Relaxed surfaces of InScMgS4 (P2/c)

Miller indices refer to the conventional cell with roughly a = 7.6 Å, b = 7.6 Å, c = 13.1 Å, beta = 125.3°. A slab's termination, or an adsorbate's site, needn't be the most stable one. Unless it was free, the lattice is the bulk crystal's, which may come from another functional.

A (001) slab (8 In, 8 Mg, 32 S and 8 Sc atoms), relaxed in r2SCAN+rVV10 with the first 26 atoms held:
56
Lattice="7.5886 0 0 0 15.1761 0 0 0 25.5618" pbc="T T F"
In 7.519 0 11.448
Sc 7.519 3.794 11.448
S 5.721 5.648 11.362
S 1.713 5.678 11.384
In 7.519 7.588 11.448
Sc 7.519 11.382 11.448
S 5.721 13.237 11.362
S 1.713 13.266 11.384
S 1.728 1.94 11.534
S 5.736 1.91 11.512
S 1.728 9.528 11.534
S 5.736 9.498 11.512
Mg 3.733 5.708 12.781
Mg 3.733 13.296 12.781
S 7.524 3.715 14.026
S 7.524 11.303 14.026
S 7.534 0.136 14.052
In 5.605 1.908 14.114
Sc 1.81 1.955 14.114
S 7.534 7.724 14.052
Sc 1.81 9.543 14.114
In 5.605 9.496 14.114
S 3.676 0.136 14.175
S 3.685 3.715 14.201
S 3.676 7.724 14.175
S 3.685 11.303 14.201
S 3.772 4.09 8.437
S 4.356 7.906 8.485
S 3.666 11.681 8.469
S 4.006 0.032 8.55
Mg 6.349 9.256 8.57
S 0.204 7.31 8.721
S 0.039 14.926 8.78
S 7.318 3.83 8.865
In 1.723 5.281 8.917
Sc 5.625 5.765 8.912
S 7.343 11.38 8.853
Sc 5.64 13.286 8.907
In 2.142 13.605 8.932
Mg 3.736 1.999 9.95
Mg 3.567 9.7 9.955
Mg 0.108 5.851 15.609
Mg 0.073 13.26 15.617
In 3.975 14.704 16.569
S 1.881 2.133 16.713
Sc 3.767 3.868 16.654
In 3.433 7.834 16.673
S 1.761 9.685 16.665
Sc 3.721 11.311 16.669
S 5.265 1.711 16.828
S 5.394 9.319 16.82
Mg 7.28 3.029 16.943
S 5.653 12.965 16.998
S 5.969 5.049 17.105
S 2.176 5.775 17.107
S 2.075 13.258 17.111

A (001) slab (4 In, 4 Mg, 16 S and 4 Sc atoms), relaxed in r2SCAN+rVV10 with the first 14 atoms held:
28
Lattice="7.588 0 0 0 7.5886 0 0 0 24.315" pbc="T T F"
S 0.136 3.774 10.14
S 3.715 3.764 10.114
In 1.908 1.845 10.201
Sc 1.955 5.639 10.201
S 0.136 7.505 10.263
S 3.715 7.514 10.289
Mg 5.708 3.717 11.534
S 1.91 1.713 12.803
S 1.94 5.721 12.781
S 5.678 5.736 12.931
In 0 7.519 12.867
Sc 3.794 7.519 12.867
S 5.648 1.728 12.953
Mg 1.88 3.733 14.199
S 5.62 2.003 7.308
S 5.675 5.456 7.292
S 1.871 2.024 7.59
In 7.494 3.718 7.628
Sc 3.816 3.752 7.63
S 1.921 5.477 7.676
Mg 5.729 7.529 8.589
Sc 5.643 1.739 15.384
In 5.715 5.249 15.372
S 3.897 7.485 15.535
Mg 1.795 1.111 15.566
S 7.357 7.377 15.595
S 0.029 3.317 15.776
S 3.872 3.503 15.781

A (11-2) slab (12 In, 12 Mg, 48 S and 12 Sc atoms), relaxed in r2SCAN+rVV10 with the first 36 atoms held:
84
Lattice="10.7315 0 0 5.3163 11.958 0 0 0 29.4121" pbc="T T F"
Mg 6.665 6.61 11.686
S 2.754 2.446 12.176
S 10.747 8.287 12.234
In 5.365 2.43 12.285
In 13.389 8.409 12.285
S 5.3 8.531 12.335
S 7.977 2.413 12.394
Mg 9.382 10.207 12.883
Sc 10.678 6.008 13.444
S 13.283 6.048 13.387
In 8.068 0.051 13.488
S 5.288 11.895 13.457
S 5.451 0.156 13.558
S 8.107 5.967 13.556
Mg 1.348 1.857 14.1
S 13.479 9.648 14.584
S 5.466 3.55 14.68
Sc 8.048 3.645 14.677
S 10.631 3.739 14.674
Sc 5.34 9.624 14.677
S 7.933 9.599 14.77
Mg 4.017 5.432 15.254
S 7.989 1.322 15.797
S 10.645 7.133 15.795
Sc 5.418 1.281 15.909
In 8.028 7.238 15.866
S 5.393 7.352 15.897
S 2.813 1.241 15.966
Mg 12.03 9.04 16.47
S 8.12 4.876 16.96
S 5.38 10.716 17.018
In 10.731 4.859 17.069
In 8.023 10.838 17.069
S 10.666 10.96 17.119
S 2.61 4.843 17.178
Mg 9.432 0.679 17.667
S 5.718 5.683 7.306
S 10.399 6.018 7.379
In 8.143 5.437 7.895
S 10.4 9.468 8.442
S 7.817 3.124 8.616
Mg 4.732 7.433 8.633
S 5.68 9.643 8.647
S 2.843 3.57 8.705
Sc 5.364 3.658 8.826
In 8.058 9.376 9.165
Sc 10.751 7.083 9.537
S 10.887 1.071 9.8
S 5.169 1.276 9.843
S 13.353 7.211 9.882
Mg 11.458 11.053 9.87
Sc 2.579 1.45 9.956
S 8.185 7.026 9.952
Mg 9.435 2.904 10.419
In 2.586 4.816 10.988
Sc 5.376 10.871 11
S 5.245 4.758 11.065
S 10.751 4.922 11.071
S 13.491 10.758 11.13
S 7.972 10.995 11.07
S 13.499 8.286 18.234
Sc 5.336 8.483 18.227
S 5.346 2.335 18.309
S 10.818 2.56 18.284
S 7.958 8.395 18.298
In 2.753 2.532 18.36
Mg 6.802 4.166 18.957
S 2.856 0.1 19.388
S 5.335 6.138 19.422
S 10.902 6.19 19.403
Sc 10.796 11.908 19.403
S 7.975 0.101 19.639
Sc 2.759 6.045 19.593
Sc 10.688 3.935 20.319
Mg 8.611 6.64 20.258
In 13.132 9.654 20.331
S 5.35 9.89 20.319
Mg 7.988 9.816 20.519
S 2.435 3.779 20.661
S 8.323 4.248 20.825
S 10.627 9.932 20.83
In 5.396 7.712 21.471
S 13.662 7.585 21.776
S 7.733 7.914 22.134

A (001) slab (8 In, 8 Mg, 32 S and 8 Sc atoms), relaxed in r2SCAN+rVV10:
56
Lattice="7.5886 0 0 0 15.1761 0 0 0 25.7366" pbc="T T F"
S 3.724 11.533 7.292
S 3.776 14.958 7.328
S 7.545 14.978 7.58
S 7.482 11.494 7.653
In 1.879 13.247 7.749
Sc 5.618 13.228 7.754
Mg 3.717 1.294 9.118
Mg 3.729 10.066 9.138
S 1.698 5.705 10.001
S 5.734 5.658 10.029
In 7.525 0.038 10.098
Sc 7.536 11.336 10.115
S 1.701 2.034 10.221
S 5.777 1.999 10.175
S 5.712 13.185 10.233
Sc 7.535 3.957 10.35
S 1.703 9.432 10.314
S 5.778 9.406 10.284
S 1.694 13.241 10.302
In 7.498 7.394 10.471
Mg 3.715 5.739 11.469
Mg 3.727 13.279 11.561
S 7.521 0.159 12.743
S 3.683 0.181 12.759
In 5.612 1.942 12.818
Sc 1.838 1.963 12.838
S 7.549 3.709 12.816
S 7.5 11.304 12.802
S 3.709 3.716 12.934
In 5.597 9.53 12.919
Sc 1.783 9.551 12.898
S 3.661 11.297 12.921
S 3.689 7.747 12.994
S 7.527 7.769 12.977
Mg 7.482 5.691 14.175
Mg 7.494 13.327 14.268
In 3.711 14.982 15.265
S 1.918 1.844 15.423
S 1.926 5.653 15.435
Sc 3.674 11.545 15.387
S 5.431 1.817 15.453
S 5.497 5.597 15.503
S 1.919 9.622 15.515
Sc 3.673 3.748 15.621
In 3.684 7.626 15.639
S 5.433 9.587 15.562
S 5.475 13.246 15.708
S 1.923 13.293 15.736
Mg 7.48 2.478 16.599
Mg 7.493 8.882 16.618
Sc 5.591 5.64 17.983
In 1.742 5.659 17.988
S 3.728 3.906 18.083
S 3.664 7.39 18.156
S 7.485 3.945 18.445
S 7.433 7.37 18.408
